Relaxed surfaces of Au2Pt3Ru2 (Pnma)

Miller indices refer to the conventional cell with roughly a = 32.2 Å, b = 2.8 Å, c = 4.8 Å. A slab's termination, or an adsorbate's site, needn't be the most stable one. Unless it was free, the lattice is the bulk crystal's, which may come from another functional.

A (100) slab (8 Au, 12 Pt and 8 Ru atoms), relaxed in r2SCAN:
28
Lattice="2.7719 0 0 0 4.7913 0 0 0 44.3455" pbc="T T F"
Au 2.079 2.781 7.149
Au 0.693 0.384 7.196
Pt 2.079 1.18 9.658
Pt 0.693 3.588 9.679
Pt 0.693 1.993 11.947
Ru 2.079 4.388 11.981
Ru 0.693 0.385 14.032
Ru 2.079 2.797 14.081
Ru 0.693 1.997 16.136
Pt 2.079 4.392 16.181
Pt 2.079 1.193 18.444
Pt 0.693 3.576 18.468
Au 0.693 0.394 20.909
Au 2.079 2.787 20.901
Au 0.693 2.004 23.445
Au 2.079 4.397 23.436
Pt 2.079 1.215 25.877
Pt 0.693 3.598 25.902
Pt 0.693 0.399 28.164
Ru 2.079 2.794 28.209
Ru 0.693 1.994 30.265
Ru 2.079 4.406 30.313
Ru 0.693 0.403 32.365
Pt 2.079 2.799 32.398
Pt 2.079 1.204 34.666
Pt 0.693 3.612 34.687
Au 2.079 4.407 37.149
Au 0.693 2.01 37.197

A (100) slab with F added as an adsorbate (16 Au, 1 F, 24 Pt and 16 Ru atoms), relaxed in r2SCAN with the first 48 atoms held:
57
Lattice="2.7719 4.7913 0 -2.7719 4.7913 0 0 0 44.3455" pbc="T T F"
Au -0.693 2.781 5.899
Au -2.079 5.175 5.946
Au 0.693 5.175 5.946
Au -0.693 7.573 5.899
Pt 0.693 3.588 8.429
Pt -0.693 5.971 8.408
Pt 2.079 5.971 8.408
Pt 0.693 8.379 8.429
Pt 0.693 1.993 10.697
Ru -0.693 4.388 10.731
Ru 2.079 4.388 10.731
Pt 0.693 6.784 10.697
Ru -0.693 2.797 12.831
Ru -2.079 5.176 12.782
Ru 0.693 5.176 12.782
Ru -0.693 7.589 12.831
Ru 0.693 1.997 14.886
Pt -0.693 4.392 14.931
Pt 2.079 4.392 14.931
Ru 0.693 6.789 14.886
Pt 0.693 3.576 17.218
Pt -0.693 5.984 17.194
Pt 2.079 5.984 17.194
Pt 0.693 8.367 17.218
Au -0.693 2.787 19.651
Au -2.079 5.185 19.659
Au 0.693 5.185 19.659
Au -0.693 7.579 19.651
Au 0.693 2.004 22.195
Au -0.693 4.397 22.186
Au 2.079 4.397 22.186
Au 0.693 6.795 22.195
Pt -0.693 1.215 24.627
Pt -0.693 6.007 24.627
Pt -2.079 3.598 24.652
Pt 0.693 3.598 24.652
Pt -2.079 5.19 26.914
Pt 0.693 5.19 26.914
Ru -0.693 2.794 26.959
Ru -0.693 7.585 26.959
Ru 0.693 1.994 29.015
Ru 0.693 6.785 29.015
Ru -0.693 4.406 29.063
Ru 2.079 4.406 29.063
Pt -0.693 2.799 31.148
Ru -2.079 5.195 31.115
Ru 0.693 5.195 31.115
Pt -0.693 7.59 31.148
Pt 0.693 3.601 33.41
Pt -0.69 5.985 33.389
Pt 2.076 5.985 33.389
Pt -2.079 3.61 33.468
Au 0.693 1.908 35.823
Au -0.716 4.294 35.872
Au 2.102 4.294 35.872
Au 0.693 6.696 35.858
F 0.693 4.566 37.649

A (100) slab with F added as an adsorbate (16 Au, 1 F, 24 Pt and 16 Ru atoms), relaxed in r2SCAN with the first 48 atoms held:
57
Lattice="2.7719 4.7913 0 -2.7719 4.7913 0 0 0 44.3455" pbc="T T F"
Au -0.693 2.781 5.899
Au -2.079 5.175 5.946
Au 0.693 5.175 5.946
Au -0.693 7.573 5.899
Pt 0.693 3.588 8.429
Pt -0.693 5.971 8.408
Pt 2.079 5.971 8.408
Pt 0.693 8.379 8.429
Pt 0.693 1.993 10.697
Ru -0.693 4.388 10.731
Ru 2.079 4.388 10.731
Pt 0.693 6.784 10.697
Ru -0.693 2.797 12.831
Ru -2.079 5.176 12.782
Ru 0.693 5.176 12.782
Ru -0.693 7.589 12.831
Ru 0.693 1.997 14.886
Pt -0.693 4.392 14.931
Pt 2.079 4.392 14.931
Ru 0.693 6.789 14.886
Pt 0.693 3.576 17.218
Pt -0.693 5.984 17.194
Pt 2.079 5.984 17.194
Pt 0.693 8.367 17.218
Au -0.693 2.787 19.651
Au -2.079 5.185 19.659
Au 0.693 5.185 19.659
Au -0.693 7.579 19.651
Au 0.693 2.004 22.195
Au -0.693 4.397 22.186
Au 2.079 4.397 22.186
Au 0.693 6.795 22.195
Pt -0.693 1.215 24.627
Pt -0.693 6.007 24.627
Pt -2.079 3.598 24.652
Pt 0.693 3.598 24.652
Pt -2.079 5.19 26.914
Pt 0.693 5.19 26.914
Ru -0.693 2.794 26.959
Ru -0.693 7.585 26.959
Ru 0.693 1.994 29.015
Ru 0.693 6.785 29.015
Ru -0.693 4.406 29.063
Ru 2.079 4.406 29.063
Pt -0.693 2.799 31.148
Ru -2.079 5.195 31.115
Ru 0.693 5.195 31.115
Pt -0.693 7.59 31.148
Pt -0.693 1.208 33.383
Pt -2.083 3.61 33.432
Pt 0.697 3.61 33.432
Pt -0.693 6.001 33.404
Au 2.079 4.406 35.826
Au 0.701 2.035 35.876
Au -0.693 4.426 35.853
Au 0.685 6.826 35.876
F 2.079 5.78 37.637
